Relaxed structures from a DFT study of N on O's site in amorphous In-Ga-Zn oxide (In:Ga:Zn = 10:1:1)

They can include metastable forms and reference structures, such as a clean host or a free molecule. Learned potentials proposed many of the starting structures, and made any amorphous part.

A periodic cell (Ga6In60NO104Zn6, charge +1), relaxed in r2SCAN:
177
Lattice="13.3499 0 0 0 13.3499 0 0 0 13.3499" pbc="T T T"
O 11.031 8.499 0.038
O 3.621 3.51 0.075
O 7.354 3.646 0.076
In 10.368 12.821 0.306
O 9.448 5.852 0.429
O 11.667 11.105 0.438
Zn 0.601 0.495 0.583
In 7.599 1.503 0.59
O 0.364 4.108 0.717
O 6.234 9.749 0.682
In 4.037 1.497 0.842
In 2.239 5.005 0.938
In 12.202 2.681 1.049
O 4.005 12.608 1.005
O 0.863 9.173 1.132
O 1.46 12.2 1.232
O 5.679 5.422 1.399
In 12.801 7.501 1.45
Zn 0.019 10.946 1.547
In 5.709 11.637 1.645
In 10.407 9.545 1.741
O 8.688 10.508 1.709
O 4.084 8.105 1.782
O 7.187 13.133 1.803
O 5.434 2.374 2.183
Ga 9.625 6.17 2.198
O 13.228 1.304 2.309
In 6.93 4.138 2.341
O 1.215 6.703 2.325
O 10.153 13.207 2.303
O 10.982 3.36 2.547
In 7.282 8.994 2.471
O 2.833 1.56 2.631
O 7.979 2.302 2.598
O 11.449 6.237 2.611
O 9.132 7.909 2.565
In 2.268 8.584 2.647
O 3.175 4.866 2.816
In 2.799 12.725 2.932
In 4.785 6.423 2.978
O 11.981 8.944 2.961
In 8.617 12.029 3.141
O 12.747 11.815 3.206
O 8.619 5.114 3.346
O 6.672 10.75 3.401
In 11.807 0.279 3.526
In 6.397 0.97 3.499
O 4.857 12.692 3.506
In 4.06 3.128 3.634
O 6.476 7.456 3.611
O 0.607 3.882 3.704
In 9.533 2.739 3.883
In 12.07 4.6 3.878
In 1.206 1.936 3.982
O 5.62 4.606 4.077
In 1.678 5.665 4.146
O 3.24 7.335 4.217
O 2.034 10.082 4.239
Zn 11.595 7.439 4.291
In 11.917 10.518 4.522
O 9.878 10.902 4.47
O 7.608 13.048 4.744
O 2.084 0.002 4.824
O 10.338 1.023 4.836
In 8.064 6.784 4.814
O 5.356 1.963 5.032
O 13.014 6.203 4.973
In 5.874 11.674 5.138
O 12.986 1.199 5.205
O 2.778 2.669 5.324
O 10.885 3.757 5.399
O 8.143 2.796 5.509
O 10.085 6.679 5.506
Ga 3.632 8.429 5.602
O 7.961 8.719 5.637
N 2.177 9.696 5.686
In 6.282 3.684 5.848
O 11.915 8.773 5.793
O 4.857 9.866 5.814
Zn 3.857 1 5.951
O 2.116 5.438 6.14
O 12.834 11.32 6.219
In 8.92 0.546 6.273
In 9.071 10.449 6.33
In 0.645 12.988 6.324
O 7.384 5.469 6.411
O 4.546 12.633 6.433
In 11.846 2.212 6.702
In 9.257 4.151 6.688
In 0.351 9.439 6.78
Ga 10.714 7.754 6.859
In 6.384 8.961 6.942
O 7.084 10.986 6.928
In 0.217 5.785 6.979
O 4.475 7.582 7.037
In 2.907 3.788 7.107
In 3.429 11.058 7.17
O 9.913 12.153 7.285
O 4.983 4.272 7.438
O 13.091 3.77 7.506
O 9.91 2.16 7.553
O 7.487 0.496 7.721
O 1.024 7.618 7.746
O 9.826 9.064 7.76
O 12.7 0.546 7.859
O 3.806 1.879 7.884
In 5.877 6.084 8.03
O 11.853 6.817 7.984
O 1.893 12.36 7.992
O 9.397 5.061 8.473
In 2.919 7.748 8.638
O 6.957 7.897 8.592
O 13.036 9.896 8.693
In 6.738 12.184 8.662
O 7.227 3.096 8.794
O 2.182 4.733 8.829
In 11.364 12.137 8.761
O 2.881 9.836 8.938
O 4.706 11.858 9.049
In 3.26 0.194 9.153
In 8.586 1.516 9.217
In 5.21 2.902 9.207
In 0.479 3.711 9.495
Ga 0.052 0.792 9.607
In 10.83 5.9 9.621
O 4.391 6.717 9.638
In 13.094 7.966 9.661
In 9.256 9.295 9.71
O 1.711 1.578 9.815
Ga 8.22 4.425 9.78
O 6.734 5.446 9.902
O 7.834 10.86 9.935
In 1.095 10.967 9.854
O 10.202 0.305 10.036
O 12.467 2.261 10.203
O 12.968 12.457 10.151
O 12.689 5.41 10.261
O 10.62 10.802 10.343
O 7.297 0.199 10.405
O 1.657 7.354 10.41
O 4.499 1.22 10.528
O 10.969 7.912 10.486
In 6.433 7.411 10.612
O 9.134 3.014 10.731
In 2.942 5.586 10.76
In 4.169 10.597 10.758
Zn 9.017 12.302 10.791
O 4.382 3.931 10.895
O 2.567 12.017 10.979
O 9.33 5.606 11.104
O 5.629 9.207 11.282
O 0.21 9.532 11.314
O 1.463 4.082 11.401
Ga 5.803 0.228 11.477
In 10.915 1.769 11.476
O 8.278 8.519 11.457
In 2.828 2.467 11.563
In 11.669 10.037 11.973
O 5.55 11.832 11.974
In 7.212 10.431 12.141
In 13.031 4.93 12.28
In 9.735 7.298 12.299
O 5.756 6.642 12.394
In 1.541 8.216 12.442
O 3.168 9.522 12.406
In 9.235 4.086 12.646
O 8.901 11.685 12.582
O 11.307 3.629 12.66
In 5.408 4.624 12.83
O 2.851 6.407 12.814
O 13.243 6.893 12.88
Zn 2.679 12.258 12.93
O 2.291 0.994 12.954
O 5.789 1.294 12.951
O 9.447 1.333 13.031
O 12.13 0.849 13.138
In 4.713 8.286 13.171

A periodic cell (Ga6In60NO104Zn6, charge +1), relaxed in HSE06:
177
Lattice="13.3499 0 0 0 13.3499 0 0 0 13.3499" pbc="T T T"
O 3.636 3.501 0.062
O 7.368 3.656 0.067
In 10.357 12.81 0.328
O 9.471 5.882 0.401
O 11.684 11.129 0.429
Zn 0.604 0.514 0.605
In 7.61 1.519 0.597
O 0.37 4.09 0.712
O 6.25 9.774 0.689
In 4.056 1.508 0.839
In 2.245 4.968 0.931
O 4.027 12.618 1.013
In 12.197 2.69 1.07
O 0.875 9.166 1.155
O 1.472 12.222 1.252
O 5.673 5.406 1.392
In 12.821 7.503 1.481
Zn 0.037 10.95 1.566
In 10.413 9.55 1.69
In 5.731 11.662 1.66
O 4.074 8.087 1.761
O 8.718 10.543 1.767
O 7.199 13.153 1.823
O 5.437 2.374 2.19
Ga 9.622 6.197 2.175
O 13.223 1.317 2.33
In 6.934 4.15 2.339
O 10.156 13.221 2.313
O 1.213 6.709 2.358
O 9.136 7.941 2.482
In 7.304 9.021 2.479
O 2.834 1.584 2.623
O 7.978 2.324 2.6
O 10.983 3.348 2.574
O 11.444 6.235 2.607
In 2.28 8.565 2.656
O 3.167 4.859 2.806
O 11.953 8.949 2.948
In 2.819 12.77 2.923
In 4.796 6.429 2.961
O 12.692 11.806 3.202
In 8.633 12.054 3.175
O 8.601 5.158 3.316
O 6.661 10.759 3.403
In 11.811 0.284 3.531
In 6.4 0.978 3.503
O 4.863 12.707 3.51
In 4.062 3.132 3.627
O 6.5 7.457 3.573
O 0.589 3.876 3.728
In 9.533 2.717 3.893
In 12.056 4.601 3.889
In 1.206 1.94 3.995
O 5.614 4.614 4.06
In 1.676 5.647 4.141
O 3.266 7.317 4.213
Zn 11.587 7.441 4.286
O 2.063 10.044 4.25
In 11.887 10.517 4.526
O 9.865 10.934 4.531
O 2.043 0.005 4.788
O 10.321 1.004 4.831
In 8.048 6.783 4.824
O 7.599 13.057 4.755
O 5.37 1.987 5.023
O 13.002 6.192 4.973
In 5.87 11.67 5.136
O 12.976 1.205 5.22
O 2.794 2.664 5.323
O 10.872 3.751 5.404
O 8.137 2.821 5.502
O 10.072 6.718 5.489
Ga 3.635 8.413 5.602
O 7.941 8.715 5.645
N 2.186 9.673 5.675
In 6.282 3.713 5.824
O 11.921 8.777 5.794
O 4.857 9.859 5.824
Zn 3.897 1.015 5.966
O 2.091 5.4 6.128
O 12.88 11.299 6.175
In 8.939 0.514 6.289
In 0.638 12.983 6.316
O 7.379 5.473 6.409
In 9.057 10.438 6.36
O 4.524 12.613 6.407
In 11.849 2.218 6.712
In 9.252 4.125 6.693
In 0.367 9.424 6.755
Ga 10.72 7.759 6.854
In 6.373 8.966 6.942
O 7.079 10.985 6.935
In 0.211 5.777 6.967
O 4.446 7.574 7.044
In 2.92 3.784 7.102
In 3.411 11.048 7.147
O 9.928 12.14 7.303
O 4.99 4.269 7.43
O 9.91 2.136 7.545
O 13.042 3.789 7.529
O 7.524 0.475 7.742
O 1.032 7.596 7.726
O 9.799 9.04 7.766
O 12.703 0.551 7.864
O 3.824 1.878 7.892
In 5.841 6.087 8.036
O 11.853 6.812 7.977
O 1.911 12.371 7.971
O 9.408 5.025 8.47
In 2.904 7.76 8.646
O 6.88 7.891 8.581
O 13.101 9.869 8.676
In 6.747 12.178 8.673
O 7.212 3.083 8.843
O 2.169 4.665 8.829
In 11.328 12.212 8.807
O 2.902 9.84 8.931
In 3.279 0.188 9.143
O 4.717 11.87 9.05
In 8.584 1.524 9.232
In 5.198 2.904 9.214
In 0.444 3.708 9.504
Ga 0.076 0.782 9.607
In 10.828 5.898 9.603
O 4.35 6.697 9.635
In 13.088 7.978 9.639
In 9.301 9.328 9.725
O 1.734 1.542 9.824
Ga 8.216 4.431 9.779
O 6.739 5.467 9.888
O 7.861 10.871 9.931
In 1.105 10.957 9.851
O 10.192 0.322 10.066
O 12.982 12.446 10.13
O 12.484 2.229 10.23
O 12.645 5.359 10.291
O 10.657 10.812 10.348
O 7.299 0.201 10.411
O 1.618 7.328 10.393
O 4.502 1.218 10.53
O 10.98 7.899 10.45
In 6.425 7.416 10.607
O 9.143 3.025 10.74
In 2.914 5.562 10.743
In 4.175 10.594 10.753
Zn 8.985 12.335 10.831
O 4.373 3.927 10.891
O 2.568 11.984 10.989
O 9.331 5.621 11.085
O 5.644 9.217 11.28
O 0.219 9.526 11.311
O 1.446 4.059 11.394
O 8.284 8.515 11.421
Ga 5.804 0.23 11.479
In 10.92 1.782 11.506
In 2.823 2.462 11.554
In 11.705 10.075 11.975
O 5.558 11.829 11.95
In 7.214 10.431 12.127
In 13.03 4.929 12.297
In 9.747 7.316 12.267
O 5.722 6.652 12.381
In 1.533 8.178 12.429
O 3.173 9.45 12.361
In 9.232 4.128 12.629
O 8.914 11.64 12.593
O 11.29 3.63 12.689
In 5.398 4.638 12.827
O 2.793 6.35 12.794
O 13.227 6.885 12.915
Zn 2.684 12.294 12.936
O 2.307 1.007 12.961
O 5.809 1.277 12.964
O 9.425 1.267 13.006
O 12.122 0.874 13.167
In 4.734 8.314 13.175
O 11.017 8.545 13.328

A periodic cell (Ga6In60NO104Zn6, net moment 1 μB), relaxed in r2SCAN:
177
Lattice="13.3499 0 0 0 13.3499 0 0 0 13.3499" pbc="T T T"
O 3.598 3.493 0.139
O 7.325 3.637 0.113
O 11.026 8.452 0.051
In 10.363 12.827 0.292
O 9.441 5.837 0.435
O 11.636 11.069 0.393
Zn 0.581 0.493 0.599
In 7.569 1.498 0.616
O 0.362 4.068 0.704
O 6.234 9.761 0.702
In 4.007 1.458 0.928
In 12.169 2.668 1.032
In 2.225 5.001 0.974
O 0.754 9.151 0.984
O 3.973 12.579 1.07
O 1.389 12.186 1.219
In 12.755 7.478 1.38
O 5.656 5.414 1.455
Zn 13.314 10.935 1.525
O 4.203 7.943 1.695
In 10.402 9.542 1.729
O 8.678 10.497 1.687
In 5.678 11.622 1.718
O 7.182 13.12 1.826
O 5.423 2.384 2.233
Ga 9.62 6.16 2.203
O 1.216 6.693 2.208
In 2.353 8.595 2.214
O 13.208 1.309 2.305
O 10.208 13.104 2.316
In 6.913 4.131 2.377
In 7.278 8.984 2.465
O 7.976 2.294 2.626
O 10.985 3.368 2.55
O 11.453 6.224 2.6
O 9.133 7.904 2.564
O 2.848 1.503 2.711
O 3.179 4.913 2.885
O 11.98 8.956 2.956
In 2.8 12.5 2.993
In 4.774 6.43 3.074
In 8.602 12.01 3.138
O 2.905 10.331 3.317
O 12.819 11.76 3.299
O 8.617 5.11 3.36
O 6.687 10.732 3.444
In 11.84 0.247 3.53
In 6.406 0.977 3.541
O 6.489 7.455 3.631
O 4.901 12.736 3.565
In 4.043 3.129 3.682
O 0.669 3.911 3.726
In 9.548 2.732 3.89
In 12.116 4.584 3.868
In 1.217 1.918 3.973
O 5.612 4.609 4.137
In 1.679 5.806 4.138
O 3.089 7.618 4.13
Zn 11.594 7.437 4.257
O 9.825 10.84 4.475
In 11.853 10.52 4.575
O 10.357 1.006 4.825
In 8.061 6.761 4.836
Ga 3.361 9.306 4.832
O 7.646 13.039 4.77
O 2.102 13.253 4.876
O 13.024 6.22 4.968
O 5.353 1.96 5.079
O 13.006 1.166 5.168
In 5.89 11.726 5.189
O 2.765 2.612 5.363
O 10.907 3.756 5.393
O 8.153 2.785 5.505
O 10.098 6.718 5.483
O 7.931 8.666 5.717
O 11.954 8.756 5.775
O 4.807 9.962 5.776
In 6.296 3.656 5.891
Zn 3.849 0.972 5.986
O 2.149 5.451 6.116
N 2.159 9.932 6.158
In 8.99 0.5 6.301
In 8.984 10.416 6.335
O 7.412 5.446 6.44
O 12.706 11.339 6.381
In 0.67 12.961 6.359
O 4.606 12.669 6.557
In 11.879 2.202 6.681
In 9.277 4.09 6.708
Ga 10.729 7.752 6.856
In 6.287 8.913 6.932
In 0.291 9.396 6.85
In 0.252 5.766 6.981
O 7.019 10.943 6.988
In 2.908 3.783 7.098
O 4.704 7.565 7.144
O 9.917 12.074 7.281
In 3.526 11.104 7.406
O 9.935 2.135 7.55
O 13.123 3.76 7.483
O 4.978 4.235 7.46
O 7.533 0.459 7.713
O 12.783 0.608 7.79
O 1.042 7.608 7.764
O 9.968 9.147 7.752
O 3.764 1.876 7.953
In 5.89 6.062 8.008
O 11.862 6.798 7.973
O 1.877 12.343 8.098
O 9.419 5.022 8.477
In 3.007 7.754 8.536
In 11.52 11.615 8.523
O 7.208 8.113 8.72
O 12.959 9.868 8.735
In 6.692 12.217 8.698
O 7.214 3.077 8.788
O 2.175 4.708 8.816
O 2.903 9.8 9.111
In 3.168 0.235 9.243
In 8.566 1.483 9.249
In 5.195 2.88 9.244
O 4.669 11.881 9.159
In 0.495 3.624 9.482
Ga 13.262 0.737 9.583
In 10.837 5.862 9.632
In 9 9.206 9.599
O 4.397 6.735 9.689
In 13.09 7.876 9.693
Ga 8.215 4.408 9.774
O 6.759 5.481 9.817
O 1.59 1.541 9.892
In 1.1 10.94 9.908
O 7.789 10.914 9.981
O 12.879 12.358 10.032
O 10.146 0.347 10.107
O 12.388 2.25 10.17
O 12.71 5.362 10.223
O 10.541 10.657 10.262
O 7.153 0.264 10.37
O 1.675 7.325 10.369
O 10.989 7.839 10.508
O 4.411 1.232 10.612
In 6.434 7.413 10.592
In 2.942 5.57 10.733
Zn 9.167 12.187 10.702
O 9.068 3.01 10.765
O 4.393 3.931 10.935
In 4.143 10.582 10.867
O 9.302 5.583 11.101
O 2.527 11.993 11.069
O 5.642 9.205 11.314
O 0.184 9.489 11.292
O 1.466 4.059 11.383
Ga 5.746 0.228 11.522
In 10.864 1.771 11.486
O 8.279 8.546 11.518
In 2.814 2.466 11.633
In 11.607 9.958 11.919
O 5.525 11.831 12.04
In 7.225 10.471 12.175
In 13.036 4.883 12.254
In 9.717 7.275 12.286
O 5.853 6.585 12.384
In 1.538 8.153 12.369
O 3.173 9.449 12.501
O 8.919 11.732 12.548
O 11.29 3.631 12.649
In 9.201 4.069 12.667
O 2.85 6.359 12.798
O 13.221 6.85 12.813
In 5.38 4.612 12.891
O 2.278 0.994 13.012
O 5.745 1.281 13.009
Zn 2.636 12.257 12.998
O 12.112 0.836 13.13
O 9.455 1.406 13.138
In 4.8 8.23 13.127

A periodic cell (Ga6In60NO104Zn6, net moment 1 μB), relaxed in HSE06:
177
Lattice="13.3499 0 0 0 13.3499 0 0 0 13.3499" pbc="T T T"
O 11.019 8.466 0.024
O 3.605 3.487 0.135
O 7.331 3.645 0.104
In 10.351 12.819 0.3
O 9.451 5.859 0.41
O 11.642 11.074 0.376
Zn 0.584 0.501 0.617
In 7.571 1.515 0.628
O 0.358 4.056 0.701
O 6.248 9.788 0.711
In 4.016 1.462 0.939
In 12.16 2.67 1.041
In 2.219 4.981 0.975
O 0.764 9.136 0.998
O 3.986 12.577 1.089
O 1.391 12.189 1.233
O 5.66 5.405 1.449
In 12.765 7.474 1.397
Zn 13.317 10.931 1.534
O 4.177 7.92 1.662
In 10.407 9.547 1.696
O 8.704 10.527 1.737
In 5.7 11.648 1.739
O 7.194 13.14 1.851
O 5.428 2.384 2.244
Ga 9.611 6.186 2.18
O 1.211 6.69 2.229
In 2.353 8.579 2.226
O 13.205 1.319 2.308
O 10.217 13.1 2.314
In 6.915 4.141 2.379
O 9.134 7.931 2.504
In 7.299 9.013 2.471
O 7.973 2.317 2.633
O 10.989 3.351 2.57
O 11.446 6.22 2.592
O 2.856 1.526 2.714
O 3.177 4.912 2.876
O 11.959 8.96 2.947
In 4.783 6.439 3.048
In 2.812 12.491 2.995
In 8.619 12.034 3.166
O 8.595 5.158 3.335
O 2.909 10.318 3.314
O 12.773 11.75 3.304
O 6.687 10.744 3.449
In 11.842 0.252 3.522
In 6.411 0.985 3.551
O 6.501 7.465 3.599
O 4.908 12.746 3.575
In 4.042 3.132 3.677
O 0.661 3.899 3.752
In 9.549 2.713 3.898
In 12.113 4.582 3.862
In 1.221 1.906 3.977
O 5.599 4.625 4.118
In 1.68 5.787 4.134
O 3.111 7.615 4.125
Zn 11.588 7.439 4.249
O 9.818 10.859 4.52
In 11.835 10.521 4.59
O 10.322 0.975 4.797
In 8.044 6.768 4.841
Ga 3.38 9.304 4.825
O 7.644 13.047 4.785
O 2.034 13.243 4.82
O 13.02 6.213 4.959
O 12.977 1.179 5.148
O 5.376 1.995 5.073
In 5.894 11.729 5.19
O 2.782 2.603 5.372
O 10.904 3.757 5.387
O 8.151 2.844 5.492
O 10.084 6.774 5.468
O 7.903 8.662 5.735
O 11.977 8.764 5.78
O 4.811 9.97 5.781
In 6.298 3.702 5.864
Zn 3.914 1.016 6.028
O 2.129 5.427 6.109
N 2.18 9.923 6.162
In 9.04 0.452 6.324
In 8.961 10.4 6.345
In 0.665 12.97 6.349
O 7.39 5.475 6.443
O 12.729 11.328 6.392
O 4.592 12.666 6.53
In 11.906 2.237 6.678
In 9.288 4.056 6.718
In 0.32 9.377 6.837
Ga 10.743 7.764 6.854
In 6.274 8.925 6.948
In 0.244 5.771 6.964
O 7.013 10.949 6.999
In 2.917 3.785 7.095
O 4.701 7.582 7.178
O 9.948 12.029 7.288
In 3.525 11.118 7.402
O 9.955 2.111 7.528
O 13.079 3.81 7.511
O 4.982 4.227 7.451
O 7.591 0.433 7.729
O 12.905 0.725 7.755
O 1.057 7.593 7.755
O 9.965 9.147 7.761
O 3.781 1.874 7.973
In 5.859 6.058 8.001
O 11.864 6.799 7.969
O 1.895 12.348 8.084
O 9.431 4.994 8.47
In 11.523 11.473 8.501
In 2.999 7.765 8.559
O 7.186 8.168 8.74
O 12.987 9.827 8.722
In 6.691 12.227 8.71
O 7.197 3.071 8.835
O 2.18 4.639 8.828
O 2.903 9.805 9.112
O 4.666 11.883 9.146
In 3.161 0.238 9.249
In 8.555 1.486 9.274
In 5.183 2.88 9.259
In 0.476 3.606 9.489
Ga 13.263 0.725 9.563
In 10.844 5.846 9.619
In 8.958 9.217 9.59
O 4.369 6.715 9.687
In 13.086 7.865 9.69
Ga 8.212 4.418 9.769
O 6.78 5.523 9.779
O 1.59 1.511 9.921
In 1.107 10.929 9.905
O 12.873 12.329 9.932
O 7.801 10.94 9.983
O 10.116 0.375 10.151
O 12.393 2.218 10.191
O 12.686 5.314 10.242
O 10.55 10.614 10.266
O 7.108 0.286 10.351
O 1.649 7.302 10.362
O 11.028 7.799 10.505
O 4.388 1.234 10.628
In 6.412 7.42 10.586
In 2.923 5.545 10.729
Zn 9.205 12.17 10.712
O 9.07 3.029 10.771
O 4.395 3.931 10.941
In 4.141 10.583 10.861
O 9.303 5.593 11.081
O 2.519 11.969 11.078
O 5.652 9.222 11.314
O 0.19 9.486 11.286
O 1.453 4.035 11.381
Ga 5.732 0.237 11.528
In 10.861 1.781 11.509
O 8.281 8.541 11.499
In 2.804 2.46 11.64
In 11.626 9.949 11.924
O 5.52 11.832 12.016
In 7.221 10.488 12.162
In 13.036 4.878 12.264
In 9.73 7.284 12.256
O 5.804 6.597 12.367
In 1.535 8.122 12.365
O 3.176 9.399 12.458
O 8.93 11.698 12.551
O 11.274 3.632 12.669
In 9.194 4.1 12.651
O 2.791 6.31 12.783
O 13.212 6.839 12.838
In 5.368 4.623 12.895
O 2.292 0.997 13.028
O 5.755 1.259 13.032
Zn 2.639 12.275 13.01
O 12.099 0.847 13.148
O 9.435 1.365 13.134
In 4.822 8.269 13.131

A periodic cell (Ga6In60NO104Zn6, charge -1), relaxed in r2SCAN:
177
Lattice="13.3499 0 0 0 13.3499 0 0 0 13.3499" pbc="T T T"
O 3.595 3.498 0.142
O 7.301 3.658 0.108
O 11.01 8.457 0.057
In 10.358 12.832 0.292
O 9.426 5.856 0.431
O 11.638 11.078 0.406
Zn 0.583 0.501 0.612
In 7.558 1.52 0.608
O 0.36 4.072 0.706
O 6.257 9.765 0.693
In 3.996 1.458 0.93
In 12.166 2.672 1.026
In 2.225 5.023 0.967
O 0.764 9.154 1.022
O 3.964 12.567 1.087
O 1.39 12.194 1.244
O 5.649 5.456 1.438
In 12.769 7.479 1.406
Zn 13.321 10.934 1.529
O 4.232 8.005 1.734
In 10.421 9.546 1.749
O 8.705 10.509 1.672
In 5.704 11.636 1.678
O 7.196 13.136 1.812
O 5.423 2.386 2.225
Ga 9.627 6.169 2.197
O 1.228 6.692 2.223
O 13.202 1.315 2.307
In 2.364 8.611 2.271
O 10.201 13.141 2.312
In 6.9 4.151 2.351
O 10.986 3.368 2.547
In 7.288 8.994 2.46
O 7.969 2.313 2.619
O 11.456 6.218 2.597
O 9.142 7.911 2.561
O 2.852 1.498 2.715
O 3.184 4.906 2.88
O 11.994 8.946 2.974
In 2.807 12.457 3.024
In 4.774 6.447 3.086
In 8.617 12.014 3.13
O 8.621 5.108 3.342
O 12.813 11.76 3.296
O 6.728 10.762 3.407
In 11.838 0.242 3.531
In 6.412 0.977 3.529
O 2.771 10.302 3.484
O 6.516 7.447 3.617
O 4.909 12.732 3.551
In 4.04 3.122 3.676
O 0.675 3.902 3.742
In 9.542 2.741 3.882
In 12.122 4.579 3.86
In 1.222 1.906 3.969
O 5.617 4.6 4.12
O 3.103 7.574 4.132
In 1.695 5.795 4.154
Zn 11.612 7.435 4.268
O 9.883 10.86 4.456
In 11.91 10.501 4.6
O 10.37 1.025 4.83
In 8.085 6.761 4.82
O 7.661 13.046 4.761
O 2.121 13.265 4.886
O 13.026 6.203 4.96
Ga 3.353 9.229 4.965
O 5.348 1.938 5.072
O 13.01 1.154 5.161
In 5.896 11.725 5.17
O 2.768 2.61 5.356
O 10.901 3.766 5.389
O 8.158 2.758 5.506
O 10.115 6.753 5.461
O 4.918 9.935 5.64
O 8.01 8.684 5.678
O 12.035 8.745 5.801
In 6.301 3.636 5.867
Zn 3.853 0.947 6.002
O 2.128 5.465 6.149
In 9 0.51 6.301
In 9.014 10.451 6.31
O 7.439 5.419 6.407
O 12.814 11.293 6.381
In 0.693 12.976 6.374
N 2.449 9.452 6.58
O 4.599 12.622 6.561
In 11.872 2.193 6.669
In 9.275 4.083 6.712
Ga 10.743 7.783 6.848
O 4.835 7.493 6.942
In 6.339 8.917 6.854
In 0.42 9.357 6.868
In 0.191 5.739 6.986
O 7.054 10.958 6.974
In 2.886 3.766 7.086
O 9.985 12.087 7.249
O 4.968 4.193 7.426
O 13.11 3.738 7.486
In 3.514 11.071 7.455
O 9.931 2.137 7.556
O 7.547 0.455 7.711
O 10.009 9.201 7.744
O 12.812 0.635 7.778
In 5.862 6.032 7.946
O 0.93 7.481 7.897
O 3.745 1.836 7.952
O 11.767 6.738 7.955
O 1.881 12.331 8.094
In 3.019 7.918 8.201
O 9.375 4.997 8.491
In 11.552 11.495 8.489
O 7.223 8.178 8.698
O 12.981 9.83 8.735
In 6.667 12.224 8.684
O 7.171 3.08 8.815
O 2.192 4.6 8.839
In 5.147 2.877 9.243
O 4.657 11.89 9.18
In 3.136 0.223 9.284
In 8.538 1.497 9.26
O 2.879 9.805 9.315
In 0.476 3.603 9.497
O 4.313 6.836 9.501
Ga 13.233 0.719 9.584
In 10.794 5.859 9.634
In 8.978 9.223 9.575
In 13.092 7.84 9.726
Ga 8.16 4.425 9.785
O 6.714 5.522 9.769
O 1.558 1.53 9.919
In 1.099 10.913 9.954
O 7.786 10.945 9.975
O 12.864 12.331 10
O 10.112 0.379 10.13
O 12.363 2.234 10.173
O 12.66 5.326 10.226
O 7.099 0.29 10.348
O 10.535 10.644 10.256
O 1.613 7.308 10.477
In 6.358 7.46 10.514
O 10.989 7.827 10.522
O 4.377 1.261 10.636
In 2.924 5.649 10.642
Zn 9.188 12.182 10.683
O 9.031 3.03 10.777
O 4.37 3.989 10.916
In 4.112 10.59 10.917
O 9.244 5.605 11.1
O 2.51 12.044 11.099
O 5.626 9.223 11.33
O 0.165 9.511 11.34
O 1.457 4.098 11.388
Ga 5.72 0.238 11.522
In 10.842 1.793 11.497
O 8.267 8.573 11.499
In 2.791 2.508 11.643
In 11.587 9.958 11.932
O 5.527 11.844 12.067
In 7.229 10.477 12.161
In 13.031 4.902 12.257
O 5.832 6.608 12.319
In 9.689 7.298 12.28
In 1.545 8.172 12.402
O 8.931 11.737 12.532
O 3.17 9.486 12.59
O 11.273 3.649 12.655
In 9.181 4.092 12.665
O 2.913 6.373 12.813
In 5.332 4.658 12.872
O 13.227 6.851 12.854
O 2.266 1.017 13.025
O 5.732 1.28 13.015
Zn 2.624 12.266 13.019
O 12.107 0.842 13.131
O 9.448 1.418 13.147
In 4.79 8.222 13.142
